Relaxed surfaces of Ta6Ni8Be15 (Fm-3m)

Miller indices refer to the conventional cell with roughly a = 10.6 Å. A slab's termination, or an adsorbate's site, needn't be the most stable one. Unless it was free, the lattice is the bulk crystal's, which may come from another functional.

A (111) slab (60 Be, 32 Ni and 24 Ta atoms), relaxed in RPBE with the first 81 atoms held:
116
Lattice="7.6092 0 0 0 13.1795 0 0 0 27.3258" pbc="T T F"
Be 0 2.278 6.386
Be 2.031 12.028 6.359
Be 5.579 12.028 6.359
Ni 3.805 10.985 7.036
Ni 0 4.35 7.068
Be 1.162 0.656 7.293
Be 6.447 0.656 7.293
Be 0 11.848 7.277
Be 3.805 5.23 7.354
Be 2.635 7.269 7.351
Be 4.975 7.269 7.351
Ta 3.805 0.488 7.507
Ta 2.332 3.038 7.514
Ta 5.277 3.038 7.514
Ta 0 7.117 7.536
Ta 1.464 9.642 7.513
Ta 6.145 9.642 7.513
Ni 1.862 5.476 8.438
Ni 5.747 5.476 8.438
Ni 3.805 8.833 8.433
Ni 0 2.217 8.569
Ni 1.925 12.057 8.552
Ni 5.684 12.057 8.552
Be 0 0 9.188
Be 3.805 6.59 9.188
Be 1.902 1.098 9.306
Be 5.707 1.098 9.306
Be 0 4.393 9.306
Be 3.805 4.393 9.306
Be 1.902 7.688 9.306
Be 5.707 7.688 9.306
Be 0 10.983 9.306
Be 3.805 10.983 9.306
Be 3.805 2.197 9.425
Be 0 8.786 9.425
Ni 1.865 3.317 10.068
Ni 5.744 3.317 10.068
Ni 0 6.546 10.068
Ni 1.94 9.906 10.068
Ni 5.669 9.906 10.068
Ni 3.805 13.136 10.068
Ta 0 1.778 11.156
Ta 2.265 5.701 11.156
Ta 5.344 5.701 11.156
Ta 3.805 8.368 11.156
Ta 1.54 12.29 11.156
Ta 6.069 12.29 11.156
Be 2.633 1.52 11.338
Be 4.976 1.52 11.338
Be 3.805 3.549 11.338
Be 1.171 8.11 11.338
Be 6.438 8.11 11.338
Be 0 10.139 11.338
Ni 0 4.393 11.59
Ni 3.805 10.983 11.59
Be 3.805 0 12.413
Be 1.902 3.295 12.413
Be 5.707 3.295 12.413
Be 0 6.59 12.413
Be 1.902 9.885 12.413
Be 5.707 9.885 12.413
Ni 3.805 2.197 13.235
Ni 0 8.786 13.235
Be 0 3.041 13.488
Be 1.171 5.069 13.488
Be 6.438 5.069 13.488
Be 3.805 9.63 13.488
Be 2.633 11.659 13.488
Be 4.976 11.659 13.488
Ta 1.54 0.889 13.67
Ta 6.069 0.889 13.67
Ta 3.805 4.812 13.67
Ta 2.265 7.479 13.67
Ta 5.344 7.479 13.67
Ta 0 11.401 13.67
Ni 3.805 0.043 14.758
Ni 1.94 3.273 14.758
Ni 5.669 3.273 14.758
Ni 0 6.633 14.758
Ni 1.865 9.863 14.758
Ni 5.744 9.863 14.758
Be 3.805 10.988 15.34
Be 0 4.384 15.353
Be 0 2.198 15.523
Be 3.805 2.187 15.535
Be 1.895 5.48 15.514
Be 5.714 5.48 15.514
Be 0 8.791 15.494
Be 3.805 8.79 15.487
Be 1.904 12.088 15.506
Be 5.705 12.088 15.506
Be 0 -0.001 15.658
Be 3.805 6.584 15.655
Ni 1.933 1.12 16.269
Ni 5.676 1.12 16.269
Ni 3.805 4.344 16.255
Ni 0 10.949 16.348
Ni 1.87 7.698 16.368
Ni 5.739 7.698 16.368
Ta 1.479 3.545 17.33
Ta 6.13 3.545 17.33
Ta 0 6.046 17.292
Ta 2.348 10.144 17.267
Ta 5.261 10.144 17.267
Ta 3.805 12.677 17.327
Be 0 1.343 17.539
Be 2.628 5.9 17.525
Be 4.982 5.9 17.525
Be 3.805 7.932 17.47
Be 1.172 12.493 17.529
Be 6.437 12.493 17.529
Ni 0 8.787 17.691
Ni 3.805 2.186 17.792
Be 2.033 1.14 18.463
Be 5.576 1.14 18.463
Be 3.805 4.25 18.465

A (111) slab with N added as an adsorbate (60 Be, 1 N, 32 Ni and 24 Ta atoms), relaxed in RPBE with the first 81 atoms held:
117
Lattice="7.6092 0 0 0 13.1795 0 0 0 27.3258" pbc="T T F"
Be 2.03 1.142 6.362
Be 5.579 1.142 6.362
Be 3.805 4.252 6.359
Ni 3.805 2.188 7.037
Ni 0 8.787 7.117
Be 0 1.344 7.289
Be 2.63 5.902 7.296
Be 4.979 5.902 7.296
Be 3.805 7.925 7.34
Be 1.17 12.496 7.293
Be 6.44 12.496 7.293
Ta 1.482 3.545 7.491
Ta 6.127 3.545 7.491
Ta 0 6.056 7.524
Ta 2.341 10.141 7.542
Ta 5.268 10.141 7.542
Ta 3.805 12.681 7.488
Ni 1.872 7.699 8.451
Ni 5.737 7.699 8.451
Ni 0 10.95 8.472
Ni 1.934 1.12 8.557
Ni 5.675 1.12 8.557
Ni 3.805 4.347 8.57
Be 0 0 9.188
Be 3.805 6.59 9.188
Be 0 2.197 9.306
Be 3.805 2.197 9.306
Be 1.902 5.491 9.306
Be 5.707 5.491 9.306
Be 0 8.786 9.306
Be 3.805 8.786 9.306
Be 1.902 12.081 9.306
Be 5.707 12.081 9.306
Be 0 4.393 9.425
Be 3.805 10.983 9.425
Ni 3.805 0.043 10.068
Ni 1.94 3.273 10.068
Ni 5.669 3.273 10.068
Ni 0 6.633 10.068
Ni 1.865 9.863 10.068
Ni 5.744 9.863 10.068
Ta 1.54 0.889 11.156
Ta 6.069 0.889 11.156
Ta 3.805 4.812 11.156
Ta 2.265 7.479 11.156
Ta 5.344 7.479 11.156
Ta 0 11.401 11.156
Be 0 3.041 11.338
Be 1.171 5.069 11.338
Be 6.438 5.069 11.338
Be 3.805 9.63 11.338
Be 2.633 11.659 11.338
Be 4.976 11.659 11.338
Ni 3.805 2.197 11.59
Ni 0 8.786 11.59
Be 3.805 0 12.413
Be 1.902 3.295 12.413
Be 5.707 3.295 12.413
Be 0 6.59 12.413
Be 1.902 9.885 12.413
Be 5.707 9.885 12.413
Ni 0 4.393 13.235
Ni 3.805 10.983 13.235
Be 2.633 1.52 13.488
Be 4.976 1.52 13.488
Be 3.805 3.549 13.488
Be 1.171 8.11 13.488
Be 6.438 8.11 13.488
Be 0 10.139 13.488
Ta 0 1.778 13.67
Ta 2.265 5.701 13.67
Ta 5.344 5.701 13.67
Ta 3.805 8.368 13.67
Ta 1.54 12.29 13.67
Ta 6.069 12.29 13.67
Ni 1.865 3.317 14.758
Ni 5.744 3.317 14.758
Ni 0 6.546 14.758
Ni 1.94 9.906 14.758
Ni 5.669 9.906 14.758
Ni 3.805 13.136 14.758
Be 3.805 2.196 15.349
Be 0 8.8 15.346
Be 1.917 1.098 15.508
Be 5.692 1.098 15.508
Be 0 4.385 15.504
Be 3.805 4.378 15.476
Be 1.888 7.72 15.506
Be 5.721 7.72 15.507
Be 0 10.963 15.537
Be 3.805 10.968 15.533
Be 0 0 15.636
Be 3.805 6.582 15.584
Ni 0 2.216 16.247
Ni 1.928 12.065 16.254
Ni 5.681 12.065 16.254
Ni 1.868 5.456 16.366
Ni 5.742 5.457 16.367
Ni 3.805 8.823 16.433
Ta 3.805 0.493 17.308
Ta 2.335 3.038 17.299
Ta 5.274 3.038 17.299
Ta 0 7.022 17.295
Be 3.805 5.208 17.436
Be 2.687 7.209 17.384
Be 4.921 7.21 17.384
Ta 1.47 9.698 17.379
Ta 6.14 9.699 17.38
Be 1.16 0.665 17.508
Be 6.449 0.665 17.508
Be 0 11.884 17.514
Ni 0 4.331 17.756
Ni 3.804 11.005 17.794
Be 0 2.261 18.435
N 7.608 8.662 18.378
Be 2.027 12.077 18.454
Be 5.582 12.077 18.454

A (111) slab with N added as an adsorbate (60 Be, 1 N, 32 Ni and 24 Ta atoms), relaxed in RPBE with the first 81 atoms held:
117
Lattice="7.6092 0 0 0 13.1795 0 0 0 27.3258" pbc="T T F"
Be 0 2.278 6.386
Be 2.031 12.028 6.359
Be 5.579 12.028 6.359
Ni 3.805 10.985 7.036
Ni 0 4.35 7.068
Be 1.162 0.656 7.293
Be 6.447 0.656 7.293
Be 0 11.848 7.277
Be 3.805 5.23 7.354
Be 2.635 7.269 7.351
Be 4.975 7.269 7.351
Ta 3.805 0.488 7.507
Ta 2.332 3.038 7.514
Ta 5.277 3.038 7.514
Ta 0 7.117 7.536
Ta 1.464 9.642 7.513
Ta 6.145 9.642 7.513
Ni 1.862 5.476 8.438
Ni 5.747 5.476 8.438
Ni 3.805 8.833 8.433
Ni 0 2.217 8.569
Ni 1.925 12.057 8.552
Ni 5.684 12.057 8.552
Be 0 0 9.188
Be 3.805 6.59 9.188
Be 1.902 1.098 9.306
Be 5.707 1.098 9.306
Be 0 4.393 9.306
Be 3.805 4.393 9.306
Be 1.902 7.688 9.306
Be 5.707 7.688 9.306
Be 0 10.983 9.306
Be 3.805 10.983 9.306
Be 3.805 2.197 9.425
Be 0 8.786 9.425
Ni 1.865 3.317 10.068
Ni 5.744 3.317 10.068
Ni 0 6.546 10.068
Ni 1.94 9.906 10.068
Ni 5.669 9.906 10.068
Ni 3.805 13.136 10.068
Ta 0 1.778 11.156
Ta 2.265 5.701 11.156
Ta 5.344 5.701 11.156
Ta 3.805 8.368 11.156
Ta 1.54 12.29 11.156
Ta 6.069 12.29 11.156
Be 2.633 1.52 11.338
Be 4.976 1.52 11.338
Be 3.805 3.549 11.338
Be 1.171 8.11 11.338
Be 6.438 8.11 11.338
Be 0 10.139 11.338
Ni 0 4.393 11.59
Ni 3.805 10.983 11.59
Be 3.805 0 12.413
Be 1.902 3.295 12.413
Be 5.707 3.295 12.413
Be 0 6.59 12.413
Be 1.902 9.885 12.413
Be 5.707 9.885 12.413
Ni 3.805 2.197 13.235
Ni 0 8.786 13.235
Be 0 3.041 13.488
Be 1.171 5.069 13.488
Be 6.438 5.069 13.488
Be 3.805 9.63 13.488
Be 2.633 11.659 13.488
Be 4.976 11.659 13.488
Ta 1.54 0.889 13.67
Ta 6.069 0.889 13.67
Ta 3.805 4.812 13.67
Ta 2.265 7.479 13.67
Ta 5.344 7.479 13.67
Ta 0 11.401 13.67
Ni 3.805 0.043 14.758
Ni 1.94 3.273 14.758
Ni 5.669 3.273 14.758
Ni 0 6.633 14.758
Ni 1.865 9.863 14.758
Ni 5.744 9.863 14.758
Be 0 4.388 15.347
Be 3.804 10.986 15.336
Be 0 2.206 15.519
Be 3.804 2.184 15.528
Be 1.895 5.479 15.509
Be 5.714 5.479 15.509
Be 0 8.798 15.527
Be 3.804 8.804 15.516
Be 1.929 12.086 15.529
Be 5.679 12.086 15.529
Be 0 0.015 15.632
Be 3.805 6.561 15.619
Ni 3.804 4.333 16.248
Ni 1.94 1.128 16.256
Ni 5.668 1.128 16.256
Ni 0 10.975 16.342
Ni 1.876 7.682 16.374
Ni 5.733 7.683 16.374
Ta 1.48 3.554 17.326
Ta 6.129 3.554 17.326
Ta 0 6.05 17.288
Ta 2.267 10.105 17.299
Ta 5.342 10.106 17.299
Be 3.805 7.821 17.401
Ta 3.804 12.696 17.446
Be -0.001 1.363 17.529
Be 2.632 5.89 17.523
Be 4.977 5.889 17.523
Be 1.14 12.549 17.485
Be 6.467 12.549 17.485
Ni 7.608 8.759 17.739
Ni 3.804 2.204 17.784
N 3.804 10.842 18.347
Be 2.013 1.188 18.443
Be 5.595 1.188 18.443
Be 3.804 4.261 18.466
